Relaxed point defects in MgZnGe2P4 (I-4)

Each is one defect in a periodic cell, named by the atoms that it adds and removes. Nearby atoms may have rearranged, and its site needn't be the most stable one. Unless it was free, the lattice is the bulk crystal's, which may come from another functional.

One P vacancy (Ge12Mg6P23Zn6, charge +3), relaxed in r2SCAN:
47
Lattice="2.793 -8.379 -5.3807 2.793 8.379 -5.3807 8.379 -2.793 5.3807" pbc="T T T"
Zn 5.503 -2.869 -8.115
P 6.999 -1.406 -6.869
P 4.238 1.261 -6.832
P 4.22 -4.266 -6.736
Ge 5.378 -0.366 -5.721
Ge 5.543 -5.57 -5.348
Mg 2.795 -2.757 -5.326
Mg 8.368 -2.834 -5.35
P 9.926 -1.409 -4.051
P 4.291 4.253 -4.069
P 4.258 -6.947 -4.006
P 6.897 -4.281 -3.974
P 12.489 -4.284 -4.04
P 4.365 -1.256 -3.927
Ge 5.597 -8.363 -2.751
Zn 2.805 -5.597 -2.719
Ge 11.161 -2.888 -2.731
Ge 5.62 -2.845 -2.689
Zn 2.741 0.09 -2.727
Zn 8.352 -5.611 -2.628
Zn 8.729 -0.285 -2.432
Ge 5.353 3.148 -2.411
P 9.737 -9.662 -1.375
P 4.107 -4.105 -1.379
P 9.712 -4.113 -1.362
P 1.479 -1.454 -1.422
P 7.023 -1.488 -1.388
P 4.122 1.527 -1.384
P 9.737 1.513 -1.4
P 7.12 4.113 -1.431
P 6.991 -7.121 -1.337
Mg 5.718 -5.453 -0.077
Ge 8.416 -8.37 0.003
Ge 8.381 -2.781 0.01
Ge 2.818 -2.722 -0.026
Mg 5.607 0.041 -0.021
Mg 11.174 -0.043 -0.022
Ge 8.351 2.733 0.032
P 9.688 -7.032 1.415
P 7.092 -4.105 1.432
P 4.125 -1.413 1.359
P 9.657 -1.401 1.372
P 7.038 1.449 1.427
Ge 8.409 -5.569 2.688
Zn 5.622 -2.691 2.657
Ge 8.368 0.02 2.707
Mg 8.377 -2.805 5.35

One P vacancy (Ge12Mg6P23Zn6, charge -3), loosely relaxed in r2SCAN:
47
Lattice="2.793 -8.379 -5.3807 2.793 8.379 -5.3807 8.379 -2.793 5.3807" pbc="T T T"
Zn 5.578 -2.795 -8.096
Ge 8.384 -0.053 -8.072
Zn 5.55 2.769 -8.009
P 6.911 -1.329 -6.809
P 4.224 -4.266 -6.75
P 4.281 1.202 -6.733
Ge 5.614 -5.599 -5.407
Mg 8.349 -2.745 -5.367
Ge 11.155 0.009 -5.376
Mg 2.826 2.767 -5.435
Ge 5.551 5.551 -5.385
Mg 2.867 -2.674 -5.336
Ge 5.985 0.238 -5.256
Mg 7.992 2.258 -4.891
P 4.296 -6.935 -3.996
P 12.483 -4.269 -4.019
P 6.884 -4.248 -3.97
P 9.865 -1.332 -3.986
P 4.477 -1.247 -4.003
P 4.248 4.262 -3.988
Zn 8.307 0.179 -2.994
Ge 5.779 2.761 -2.894
Ge 11.199 -2.772 -2.726
Zn 2.878 0.012 -2.719
Ge 11.136 2.795 -2.703
Zn 8.376 5.552 -2.702
Zn 8.329 -5.615 -2.626
Ge 5.577 -2.821 -2.628
P 7.092 -1.427 -1.5
P 4.204 1.565 -1.466
P 9.725 -9.672 -1.399
P 9.718 -4.091 -1.392
P 1.48 -1.481 -1.443
P 9.686 1.477 -1.392
P 6.917 -7.054 -1.289
P 7.003 4.159 -1.341
P 4.172 -4.219 -1.237
Mg 5.594 0.016 -0.092
Ge 8.305 -2.8 -0.035
Mg 0.017 -0.013 -0.014
Ge 8.369 2.824 -0.023
P 6.962 -4.262 1.318
P 4.124 -1.445 1.329
P 9.712 -7 1.382
P 9.668 -1.47 1.368
P 7.053 1.453 1.382
Ge 8.383 0.006 2.673

One P vacancy (Ge12Mg6P23Zn6, charge +1), loosely relaxed in r2SCAN:
47
Lattice="2.793 -8.379 -5.3807 2.793 8.379 -5.3807 8.379 -2.793 5.3807" pbc="T T T"
Zn 5.545 -2.759 -8.035
P 4.241 -4.284 -6.771
P 6.932 -1.277 -6.794
P 4.289 1.3 -6.764
Ge 5.575 -5.567 -5.37
Mg 8.33 -2.763 -5.393
Mg 2.876 -2.717 -5.348
Ge 5.86 0.242 -5.302
Mg 8.107 2.548 -5.277
P 4.249 4.264 -4.053
P 4.289 -6.94 -4.01
P 6.913 -4.259 -3.989
P 12.493 -4.257 -4.03
P 9.945 -1.412 -4.044
P 4.445 -1.243 -4.033
Zn 2.822 -0.028 -2.772
Ge 5.593 -8.408 -2.72
Zn 2.78 -5.576 -2.711
Ge 5.593 -2.806 -2.71
Zn 8.34 -5.614 -2.641
Ge 11.222 -2.838 -2.648
Ge 5.422 3.019 -2.55
Zn 8.689 -0.275 -2.47
P 9.711 -9.676 -1.406
P 4.132 -4.119 -1.368
P 9.724 -4.129 -1.376
P 1.447 -1.471 -1.447
P 7.027 -1.509 -1.388
P 4.122 1.498 -1.43
P 9.712 1.508 -1.41
P 7.059 4.119 -1.408
P 6.963 -7.082 -1.344
Ge 8.396 -8.351 -0.02
Ge 8.337 -2.855 -0.004
Ge 2.787 -2.757 -0.048
Mg 11.147 -0.057 -0.03
Mg 5.589 0.02 -0.038
Ge 8.347 2.767 0.026
P 6.975 -4.239 1.336
P 4.113 -1.443 1.343
P 9.71 -7.008 1.358
P 9.639 -1.489 1.374
P 7.046 1.433 1.404
Ge 8.38 -5.588 2.642
Zn 5.608 -2.77 2.634
Ge 8.377 -0.01 2.684
Mg 8.387 -2.782 5.346

One P vacancy (Ge12Mg6P23Zn6, charge -1), loosely relaxed in r2SCAN:
47
Lattice="2.793 -8.379 -5.3807 2.793 8.379 -5.3807 8.379 -2.793 5.3807" pbc="T T T"
Zn 5.584 -2.842 -8.133
Ge 8.381 -0.055 -8.103
Zn 5.578 2.771 -8.082
P 6.898 -1.344 -6.872
P 4.234 -4.27 -6.771
P 4.243 1.281 -6.761
Ge 5.635 -5.593 -5.444
Mg 8.296 -2.747 -5.392
Ge 5.912 0.216 -5.413
Mg 2.813 2.773 -5.362
Ge 5.544 5.593 -5.413
Mg 2.877 -2.707 -5.342
Mg 7.896 2.448 -5.091
P 4.458 -1.235 -4.052
P 4.319 -6.937 -4.035
P 6.894 -4.253 -3.987
P 12.48 -4.246 -3.997
P 9.897 -1.373 -4.03
P 4.316 4.232 -4.007
Ge 5.855 2.783 -2.856
Ge 5.57 -2.817 -2.706
Ge 11.187 -2.815 -2.668
Zn 2.887 0.022 -2.742
Zn 8.367 5.577 -2.689
Zn 8.301 -5.614 -2.619
Zn 8.682 -0.221 -2.432
P 1.464 -1.45 -1.455
P 4.232 1.567 -1.503
P 9.705 -9.657 -1.4
P 9.704 -4.116 -1.364
P 7.021 -1.511 -1.38
P 9.716 1.543 -1.357
P 6.884 -7.057 -1.285
P 4.135 -4.141 -1.332
P 7.006 4.201 -1.322
Mg 5.559 0.047 -0.058
Ge 8.37 -8.334 -0.016
Ge 8.313 -2.854 0.028
Ge 8.313 2.861 0.013
P 6.937 -4.255 1.34
P 4.123 -1.447 1.33
P 9.705 -7.004 1.372
P 9.637 -1.474 1.388
P 7.035 1.46 1.398
Ge 8.372 -5.567 2.653
Ge 8.366 0.016 2.685
Mg 8.38 -2.782 5.358

One P vacancy (Ge12Mg6P23Zn6, charge +2, atomic moments summing to 0.5 μB), loosely relaxed in r2SCAN:
47
Lattice="2.793 -8.379 -5.3807 2.793 8.379 -5.3807 8.379 -2.793 5.3807" pbc="T T T"
Zn 5.506 -2.82 -8.074
P 6.948 -1.351 -6.852
P 4.232 -4.285 -6.756
P 4.247 1.286 -6.807
Ge 5.645 -0.026 -5.474
Ge 5.564 -5.565 -5.355
Mg 8.338 -2.787 -5.383
Mg 2.835 -2.742 -5.359
Mg 8.343 2.773 -5.365
P 9.937 -1.415 -4.058
P 4.27 4.258 -4.063
P 4.279 -6.937 -4.001
P 6.907 -4.262 -3.982
P 12.495 -4.271 -4.04
P 4.378 -1.279 -3.976
Ge 5.591 -8.39 -2.728
Zn 2.782 -5.586 -2.713
Ge 11.191 -2.87 -2.696
Ge 5.6 -2.83 -2.693
Zn 2.799 0.024 -2.737
Zn 8.346 -5.612 -2.647
Zn 8.698 -0.298 -2.463
Ge 5.381 3.087 -2.475
P 9.725 -9.668 -1.391
P 4.11 -4.113 -1.373
P 9.716 -4.123 -1.377
P 1.458 -1.458 -1.429
P 7.023 -1.508 -1.385
P 4.128 1.511 -1.397
P 9.716 1.502 -1.423
P 7.09 4.119 -1.408
P 6.983 -7.104 -1.345
Ge 8.41 -8.36 -0.009
Ge 8.367 -2.818 0.003
Ge 2.799 -2.734 -0.035
Mg 5.601 0.026 -0.026
Mg 11.15 -0.045 -0.029
Ge 8.356 2.745 0.023
P 9.705 -7.016 1.378
P 7.046 -4.156 1.4
P 9.658 -1.455 1.379
P 4.117 -1.426 1.353
P 7.049 1.439 1.413
Ge 8.402 -5.581 2.667
Zn 5.605 -2.73 2.659
Ge 8.375 -0.003 2.69
Mg 8.385 -2.783 5.353

One P vacancy (Ge12Mg6P23Zn6, charge -2, atomic moments summing to 0.4 μB), loosely relaxed in r2SCAN:
47
Lattice="2.793 -8.379 -5.3807 2.793 8.379 -5.3807 8.379 -2.793 5.3807" pbc="T T T"
Zn 5.584 -2.823 -8.117
Ge 8.391 -0.055 -8.091
Zn 5.573 2.781 -8.053
P 4.232 -4.27 -6.764
P 6.913 -1.342 -6.846
P 4.265 1.257 -6.75
Ge 5.624 -5.596 -5.423
Mg 8.324 -2.738 -5.364
Ge 5.931 0.208 -5.354
Mg 2.809 2.767 -5.398
Ge 5.553 5.564 -5.397
Mg 2.863 -2.7 -5.344
Mg 7.936 2.293 -4.94
P 4.308 -6.941 -4.017
P 12.485 -4.258 -4.007
P 6.889 -4.25 -3.977
P 4.458 -1.253 -4.034
P 9.89 -1.349 -4
P 4.281 4.239 -3.998
Ge 5.825 2.782 -2.867
Ge 5.569 -2.824 -2.662
Ge 11.199 -2.792 -2.691
Zn 2.888 0.026 -2.739
Zn 8.461 0.018 -2.748
Zn 8.375 5.559 -2.696
Zn 8.318 -5.612 -2.621
P 7.052 -1.455 -1.452
P 4.221 1.574 -1.487
P 9.715 -9.668 -1.4
P 9.71 -4.097 -1.377
P 1.488 -1.465 -1.449
P 9.705 1.511 -1.371
P 6.902 -7.053 -1.285
P 4.165 -4.194 -1.27
P 7 4.189 -1.323
Mg 5.576 0.035 -0.073
Ge 8.366 -8.354 -0.008
Ge 8.3 -2.819 -0.013
Mg 0.014 -0.006 -0.023
Ge 8.344 2.849 -0.008
P 6.949 -4.264 1.323
P 4.13 -1.45 1.329
P 9.699 -6.998 1.379
P 9.644 -1.472 1.375
P 7.048 1.461 1.39
Ge 8.358 -5.565 2.672
Ge 8.373 0.011 2.68

One Mg vacancy (Ge12Mg5P24Zn6, charge -2), loosely relaxed in r2SCAN:
47
Lattice="2.793 -8.379 -5.3807 2.793 8.379 -5.3807 8.379 -2.793 5.3807" pbc="T T T"
Zn 5.545 -2.723 -8.153
P 4.244 -4.268 -6.812
P 6.925 -1.301 -6.771
P 4.224 1.299 -6.79
Ge 5.524 -5.611 -5.379
Mg 8.376 -2.802 -5.397
Ge 5.557 -0.003 -5.391
Mg 2.791 2.787 -5.379
P 4.168 -7.09 -4.193
P 12.597 -4.093 -4.174
P 6.87 -4.256 -4.005
P 9.863 -1.35 -3.999
P 4.254 -1.348 -3.972
P 6.879 1.339 -3.998
P 4.292 4.245 -4.001
Ge 5.539 -8.343 -2.756
Zn 2.835 -5.671 -2.793
Ge 11.21 -2.842 -2.763
Zn 8.373 -5.597 -2.689
Ge 5.575 -2.811 -2.695
Zn 8.382 -0.003 -2.685
Ge 5.582 2.794 -2.688
Zn 2.713 -0.043 -2.602
P 7.029 -7.098 -1.401
P 4.128 -4.127 -1.411
P 9.735 -4.1 -1.397
P 7.027 -1.501 -1.378
P 4.129 1.493 -1.378
P 9.724 1.492 -1.383
P 7.054 4.09 -1.389
P 9.877 -9.786 -1.212
P 1.314 -1.395 -1.199
Ge 8.408 -8.421 -0.036
Mg 5.601 -5.592 0
Mg 11.168 -5.612 -0.005
Ge 2.783 -2.769 -0.026
Ge 8.39 -2.804 0.008
Mg 5.579 0.005 0.016
Ge 8.425 2.827 0.03
P 9.674 -7.043 1.391
P 7.092 -4.153 1.402
P 4.11 -1.461 1.418
P 9.681 -1.445 1.402
P 7.091 1.453 1.388
Ge 8.434 -5.563 2.746
Ge 8.331 -0.038 2.737
Zn 5.671 -2.745 2.762

One Mg vacancy (Ge12Mg5P24Zn6, charge -1, atomic moments summing to 0.5 μB), relaxed in r2SCAN:
47
Lattice="2.793 -8.379 -5.3807 2.793 8.379 -5.3807 8.379 -2.793 5.3807" pbc="T T T"
Zn 5.561 -2.707 -8.173
P 4.277 -4.25 -6.793
P 6.921 -1.295 -6.795
P 4.234 1.297 -6.786
Ge 5.552 -5.61 -5.356
Mg 2.793 -2.812 -5.376
Mg 8.375 -2.794 -5.405
Ge 5.563 -0.011 -5.39
Ge 11.178 -0.024 -5.357
P 4.159 -7.062 -4.195
P 12.58 -4.059 -4.193
P 6.889 -4.243 -4
P 9.855 -1.358 -3.984
P 4.263 -1.348 -3.967
P 6.876 1.339 -4.002
P 4.29 4.249 -4.007
Ge 5.535 -8.341 -2.761
Zn 2.831 -5.664 -2.775
Zn 8.381 -5.591 -2.685
Ge 5.581 -2.811 -2.687
Ge 11.207 -2.838 -2.743
Zn 8.371 0.004 -2.684
Ge 5.574 2.785 -2.69
Zn 8.408 5.549 -2.661
Zn 2.723 -0.049 -2.605
P 7.05 -7.107 -1.412
P 4.137 -4.134 -1.407
P 9.735 -4.103 -1.389
P 7.033 -1.496 -1.376
P 4.124 1.491 -1.378
P 9.724 1.494 -1.388
P 7.037 4.063 -1.371
P 9.756 -9.755 -1.309
P 1.318 -1.385 -1.211
Mg 5.606 -5.6 0.002
Ge 2.776 -2.779 -0.038
Ge 8.386 -2.805 0.009
Mg 5.581 0.004 0.014
Mg 11.174 -0.002 -0.007
Ge 8.434 2.811 0.042
P 9.684 -7.042 1.406
P 7.104 -4.17 1.407
P 4.093 -1.458 1.403
P 9.692 -1.455 1.402
P 7.092 1.434 1.409
Ge 8.399 -0.027 2.745
Ge 8.448 -5.564 2.758

One Zn vacancy (Ge12Mg6P24Zn5, charge -2), loosely relaxed in r2SCAN:
47
Lattice="2.793 -8.379 -5.3807 2.793 8.379 -5.3807 8.379 -2.793 5.3807" pbc="T T T"
Zn 5.59 -2.817 -8.07
P 4.353 1.312 -6.915
P 6.948 -1.325 -6.768
P 4.253 -4.293 -6.732
Mg 2.878 2.746 -5.497
Mg 8.394 -2.799 -5.386
Ge 5.544 -0.006 -5.431
Mg 2.825 -8.289 -5.262
Ge 5.589 -5.637 -5.336
Mg 2.757 -2.882 -5.264
P 6.907 -4.228 -3.995
P 12.47 -4.248 -3.983
P 4.297 -1.357 -3.99
P 9.882 -1.375 -3.994
P 6.896 1.341 -4.044
P 4.288 4.238 -4.036
P 4.258 -6.812 -3.846
Ge 5.564 -8.363 -2.728
Zn 8.363 -5.588 -2.673
Ge 5.574 -2.814 -2.659
Zn 2.788 -0.017 -2.688
Zn 8.396 0.013 -2.731
Ge 5.594 2.783 -2.733
Ge 11.186 -2.807 -2.635
P 4.013 -4.119 -1.543
P 9.726 -9.666 -1.352
P 7.019 -7.085 -1.377
P 7.061 -1.478 -1.403
P 1.397 -1.44 -1.353
P 4.157 1.489 -1.398
P 9.724 1.497 -1.387
P 7.038 4.085 -1.401
P 9.734 -4.142 -1.335
Mg 5.503 -5.526 -0.114
Ge 2.826 -2.791 -0.059
Ge 8.381 -2.789 -0.003
Mg 5.599 -0.007 -0.007
Ge 8.38 2.787 0.003
Ge 8.392 -8.318 0.056
P 7.032 -4.119 1.353
P 4.098 -1.443 1.378
P 9.712 -1.429 1.36
P 7.08 1.441 1.4
P 9.695 -7.113 1.56
Ge 8.367 -5.568 2.656
Zn 5.591 -2.766 2.692
Ge 8.399 -0.006 2.704

One Zn vacancy (Ge12Mg6P24Zn5, charge -1, atomic moments summing to 0.5 μB), relaxed in r2SCAN:
47
Lattice="2.793 -8.379 -5.3807 2.793 8.379 -5.3807 8.379 -2.793 5.3807" pbc="T T T"
Mg 5.618 0.081 -10.619
Zn 5.591 -2.816 -8.082
P 4.296 1.344 -6.911
P 6.943 -1.311 -6.787
P 4.277 -4.308 -6.742
Ge 5.561 0.027 -5.458
Mg 2.855 2.75 -5.451
Mg 8.378 -2.793 -5.389
Ge 5.604 -5.656 -5.348
Mg 2.839 -2.841 -5.316
Ge 11.178 0.008 -5.334
P 6.904 1.349 -4.057
P 6.895 -4.234 -3.993
P 12.455 -4.248 -3.977
P 9.876 -1.382 -3.979
P 4.316 -1.323 -4.003
P 4.3 4.241 -4.028
P 4.292 -6.826 -3.855
Ge 5.587 -8.381 -2.741
Zn 8.348 -5.604 -2.677
Ge 5.581 -2.801 -2.661
Zn 2.792 -0.007 -2.693
Zn 8.392 0.014 -2.733
Ge 5.607 2.782 -2.732
Ge 11.144 2.835 -2.654
Zn 8.385 5.589 -2.671
Ge 11.175 -2.823 -2.616
P 3.986 -4.1 -1.566
P 7.014 -7.091 -1.368
P 7.067 -1.481 -1.397
P 4.168 1.487 -1.411
P 9.717 1.487 -1.377
P 7.039 4.083 -1.385
P 9.741 -9.692 -1.348
P 9.707 -4.163 -1.34
P 1.417 -1.423 -1.339
Mg 5.491 -5.537 -0.131
Ge 2.829 -2.782 -0.041
Ge 8.381 -2.805 0.009
Mg 5.599 -0.006 -0.009
Ge 8.373 2.777 0.015
P 7.025 -4.149 1.348
P 4.124 -1.462 1.384
P 9.693 -1.438 1.375
P 7.07 1.436 1.41
P 9.668 -7.012 1.474
Ge 8.395 -0.005 2.712

One Ge vacancy (Ge11Mg6P24Zn6, charge -4), relaxed in r2SCAN:
47
Lattice="2.793 -8.379 -5.3807 2.793 8.379 -5.3807 8.379 -2.793 5.3807" pbc="T T T"
Zn 5.685 -2.884 -8.176
Ge 8.376 -0.023 -8.068
Zn 5.551 2.793 -7.975
P 4.236 -4.275 -6.768
P 6.969 -1.38 -6.787
P 4.265 1.261 -6.653
Mg 8.483 -2.949 -5.52
Ge 5.561 -5.726 -5.442
Mg 13.947 -2.786 -5.373
Ge 11.148 0 -5.386
Ge 5.76 -0.024 -5.306
Ge 5.47 5.616 -5.336
Mg 8.226 2.723 -5.221
Mg 2.937 2.893 -5.24
P 6.847 -4.269 -4.064
P 4.296 -1.368 -4.014
P 9.882 -1.41 -4.013
P 4.216 -6.93 -3.919
P 12.524 -4.262 -3.945
P 4.493 4.208 -3.88
P 6.761 1.342 -3.815
Zn 8.348 -5.603 -2.755
Zn 8.375 0.016 -2.788
Ge 5.578 -2.833 -2.702
Ge 11.237 -2.796 -2.671
Zn 2.864 0.071 -2.641
Ge 11.137 2.801 -2.648
Zn 8.278 5.567 -2.609
P 7.01 3.925 -1.552
P 4.147 1.668 -1.544
P 9.718 -9.657 -1.406
P 6.991 -7.027 -1.354
P 9.711 -4.1 -1.407
P 7.02 -1.487 -1.4
P 1.441 -1.419 -1.445
P 4.112 -4.067 -1.331
P 9.757 1.437 -1.341
Mg 5.495 0.142 -0.172
Ge 8.387 2.908 -0.08
Mg 11.162 -5.592 -0.004
Ge 8.349 -2.791 -0.011
P 4.126 -1.382 1.33
P 7.087 1.47 1.307
P 9.657 -7.028 1.411
P 7.051 -4.136 1.395
P 9.673 -1.421 1.353
Ge 8.374 0.041 2.656

One Ge vacancy (Ge11Mg6P24Zn6, charge -3, atomic moments summing to 0.5 μB), loosely relaxed in r2SCAN:
47
Lattice="2.793 -8.379 -5.3807 2.793 8.379 -5.3807 8.379 -2.793 5.3807" pbc="T T T"
Zn 5.653 -2.87 -8.099
Ge 8.372 -0.024 -8.064
Zn 5.552 2.793 -7.989
P 6.979 -1.377 -6.758
P 4.228 -4.28 -6.747
P 4.253 1.261 -6.689
Mg 8.49 -2.962 -5.51
Ge 5.564 -5.721 -5.427
Mg 13.958 -2.785 -5.37
Ge 11.147 -0.006 -5.377
Ge 5.719 -0.008 -5.332
Mg 8.283 2.745 -5.278
Mg 2.865 2.81 -5.293
Ge 5.539 5.601 -5.347
P 6.852 -4.27 -4.06
P 4.299 -1.35 -4.007
P 9.855 -1.398 -4.005
P 4.386 4.197 -3.954
P 4.225 -6.933 -3.921
P 12.531 -4.26 -3.948
P 6.781 1.394 -3.883
Zn 8.354 -5.599 -2.751
Ge 5.593 -2.817 -2.716
Ge 11.214 -2.802 -2.679
Zn 8.355 0.035 -2.741
Ge 11.153 2.792 -2.66
Zn 2.866 0.06 -2.615
Zn 8.33 5.572 -2.595
P 4.141 1.688 -1.551
P 7.04 3.931 -1.561
P 9.732 -9.649 -1.391
P 7.013 -7.046 -1.371
P 4.136 -4.078 -1.356
P 9.705 -4.096 -1.404
P 1.449 -1.453 -1.414
P 7.016 -1.48 -1.391
P 9.739 1.462 -1.345
Mg 5.486 0.142 -0.169
Ge 8.379 2.905 -0.055
Mg 11.16 -5.576 0.004
Ge 8.353 -2.791 -0.004
P 7.078 1.465 1.309
P 9.668 -7.035 1.405
P 7.061 -4.137 1.397
P 4.136 -1.395 1.354
P 9.661 -1.445 1.387
Ge 8.37 0.045 2.663

One interstitial P atom (Ge12Mg6P25Zn6, charge +1), loosely relaxed in r2SCAN:
49
Lattice="2.793 -8.379 -5.3807 2.793 8.379 -5.3807 8.379 -2.793 5.3807" pbc="T T T"
P 4.533 -3.508 -8.459
Zn 5.565 2.79 -8.072
Zn 6.586 -2.736 -8.017
P 3.751 -4.418 -6.659
P 7.181 -1.076 -6.672
P 4.18 1.404 -6.686
Ge 5.508 -5.548 -5.468
Mg 8.446 -2.786 -5.366
Ge 11.137 -0.013 -5.363
Ge 5.565 0.056 -5.407
Mg 2.786 8.225 -5.272
P 4.617 4.17 -4.196
P 6.875 -4.228 -4.118
P 4.284 -1.327 -4.065
P 4.265 -6.924 -4.034
P 9.854 -1.344 -3.951
P 6.965 1.273 -4.018
P 12.279 -4.347 -3.871
Ge 5.71 -8.257 -2.764
Zn 8.373 -5.538 -2.759
Ge 5.614 -2.782 -2.807
Zn 2.724 -0.029 -2.757
Ge 5.669 2.707 -2.77
Zn 8.38 -0.04 -2.654
Ge 11.113 2.77 -2.686
Zn 8.282 5.513 -2.721
Ge 11.106 -2.717 -2.567
P 4.228 -4.099 -1.518
P 4.025 1.559 -1.537
P 7.123 -7.015 -1.411
P 9.611 -4.039 -1.39
P 1.441 -1.516 -1.408
P 6.957 -1.468 -1.42
P 9.674 1.492 -1.371
P 6.952 4.053 -1.426
P 9.562 -9.896 -1.268
Ge 2.973 -2.751 -0.16
Mg 5.476 0.077 -0.14
Mg 5.585 -5.597 -0.047
Ge 8.252 -2.773 -0.006
Ge 8.239 2.736 -0.035
Mg 10.98 -5.457 0.09
Mg 11.052 0.149 0.191
P 4.161 -1.408 1.337
P 9.638 -7.05 1.419
P 7.018 -4.162 1.39
P 9.572 -1.475 1.39
P 6.95 1.383 1.371
Ge 8.09 -0.236 2.704

One interstitial P atom (Ge12Mg6P25Zn6, charge +3), loosely relaxed in r2SCAN:
49
Lattice="2.793 -8.379 -5.3807 2.793 8.379 -5.3807 8.379 -2.793 5.3807" pbc="T T T"
Zn 5.494 -3.154 -8.241
Ge 8.158 -0.203 -8.109
P 6.751 -1.644 -6.982
P 4.327 1.226 -6.802
P 4.191 -4.288 -6.671
P 9.164 0.852 -6.199
Ge 5.598 -0.243 -5.586
Ge 5.56 -5.626 -5.339
Mg 2.811 -2.825 -5.186
Mg 8.175 -2.642 -5.179
Ge 11.137 -0.123 -5.248
P 7.641 0.394 -4.619
P 4.306 4.13 -4.177
P 12.576 -4.444 -4.093
P 4.227 -6.983 -4.002
P 6.781 -4.262 -3.869
P 10.113 -1.686 -3.898
P 4.321 -1.239 -3.939
P 7.625 2.233 -3.446
Zn 8.605 -5.194 -2.827
Zn 2.806 -5.615 -2.708
Zn 2.782 0.143 -2.729
Zn 8.305 5.636 -2.698
Ge 11.41 -3.059 -2.634
Ge 5.523 -2.745 -2.643
Zn 8.639 -0.552 -2.592
Ge 5.553 3.014 -2.536
P 9.157 1.745 -1.848
P 1.408 -1.421 -1.45
P 9.63 -9.62 -1.426
P 4.038 -4.039 -1.419
P 4.162 1.55 -1.376
P 6.996 -1.489 -1.309
P 9.828 -4.091 -1.228
P 6.885 4.402 -1.24
Mg 5.893 -5.136 -0.276
Mg 11.145 -0.03 -0.243
Ge 2.737 -2.718 -0.036
Ge 8.497 -2.648 0.042
Mg 5.55 0.054 0.024
Ge 8.159 2.908 0.004
P 7.174 -3.924 1.388
P 4.062 -1.428 1.36
P 9.72 -1.224 1.377
P 6.979 1.504 1.443
P 9.593 -7.073 1.467
Ge 8.343 -5.491 2.609
Ge 8.328 0.086 2.744
Mg 8.289 -2.768 5.317

One interstitial P atom (Ge12Mg6P25Zn6, charge -1), loosely relaxed in r2SCAN:
49
Lattice="2.793 -8.379 -5.3807 2.793 8.379 -5.3807 8.379 -2.793 5.3807" pbc="T T T"
Zn 5.541 -2.76 -8.103
Ge 8.404 -0.07 -8.1
P 4.3 -4.352 -6.829
P 6.932 -1.305 -6.759
P 4.262 1.497 -6.61
Ge 5.556 -5.662 -5.379
Mg 8.344 -2.804 -5.359
Ge 5.627 0.053 -5.403
Mg 8.407 2.786 -5.354
Mg 2.802 2.907 -5.181
P 4.241 -7.109 -4.078
P 4.309 -1.325 -4.07
P 6.858 -4.283 -3.985
P 9.853 -1.321 -4.021
P 6.899 1.388 -3.964
P 4.385 4.295 -3.898
P 9.725 -6.964 -3.789
P 12.264 -4.01 -3.585
Zn 2.84 -5.647 -2.776
Zn 2.844 0.02 -2.76
Zn 8.344 0.001 -2.774
Ge 5.575 -2.782 -2.722
Zn 8.274 -5.56 -2.551
Ge 5.641 2.81 -2.622
Zn 8.409 5.491 -2.615
Ge 11.058 -2.515 -2.441
P 10.158 1.19 -1.831
P 1.589 -1.533 -1.503
P 4.188 -4.147 -1.428
P 7.015 -1.452 -1.409
P 4.158 1.471 -1.389
P 9.768 -9.813 -1.323
P 6.994 -7.145 -1.335
P 9.635 -3.985 -1.311
P 7.031 4.083 -1.268
Mg 11.296 -5.493 -0.245
P 10.192 2.494 -0.152
Ge 8.429 -8.438 -0.033
Ge 2.865 -2.83 -0.032
Mg 5.589 0.011 0.019
Mg 11.055 5.165 -0.019
Ge 8.282 -2.751 0.057
Ge 8.135 3.013 0.472
P 9.943 -7.083 1.097
P 7.114 -4.189 1.422
P 4.179 -1.514 1.399
P 9.64 -1.422 1.385
Ge 8.663 -5.683 2.421
Ge 8.349 -0.058 2.752

One interstitial P atom (Ge12Mg6P25Zn6, charge -3), loosely relaxed in r2SCAN:
49
Lattice="2.793 -8.379 -5.3807 2.793 8.379 -5.3807 8.379 -2.793 5.3807" pbc="T T T"
Zn 5.524 -2.761 -8.121
P 4.27 -4.371 -6.886
P 6.922 -1.308 -6.78
P 4.268 1.329 -6.773
P 11.728 -1.688 -6.331
Ge 5.477 5.608 -5.451
Ge 5.635 -5.522 -5.411
Mg 8.511 -2.705 -5.425
Ge 5.567 -0.026 -5.39
Mg 8.306 2.768 -5.418
Ge 10.881 0.027 -5.183
P 12.561 -4.073 -4.059
P 4.306 -1.476 -4.055
P 4.303 -6.858 -4.007
P 6.988 -4.202 -4.027
P 6.835 1.328 -3.978
P 4.22 4.248 -4.037
P 9.662 -1.286 -3.704
Zn 8.442 -5.621 -2.834
Zn 2.893 -0.12 -2.757
Ge 5.536 -8.349 -2.709
Zn 2.797 -5.577 -2.719
Ge 5.645 -2.825 -2.703
Ge 11.183 -2.771 -2.687
Ge 5.519 2.791 -2.699
Zn 8.199 0.066 -2.467
P 7.013 4.248 -1.629
P 6.995 -7.028 -1.423
P 4.108 -4.076 -1.405
P 9.747 -4.142 -1.441
P 1.378 -1.455 -1.438
P 4.153 1.435 -1.377
P 9.648 1.627 -1.383
P 6.941 -1.505 -1.231
Mg 11.167 -10.94 -0.141
Mg 11.161 -5.729 -0.12
Mg 11.13 0.079 -0.117
Ge 8.322 3.051 -0.076
Ge 8.471 -2.821 -0.042
Mg 5.687 0.168 0.208
P 9.944 -1.588 1.214
P 3.945 -1.347 1.223
P 7.126 -4.201 1.256
P 9.641 -7.05 1.388
P 7.288 1.628 1.356
Zn 5.561 -2.75 2.264
P 6.757 -0.592 2.615
Ge 8.356 -5.58 2.651
Ge 8.939 -0.88 3.197
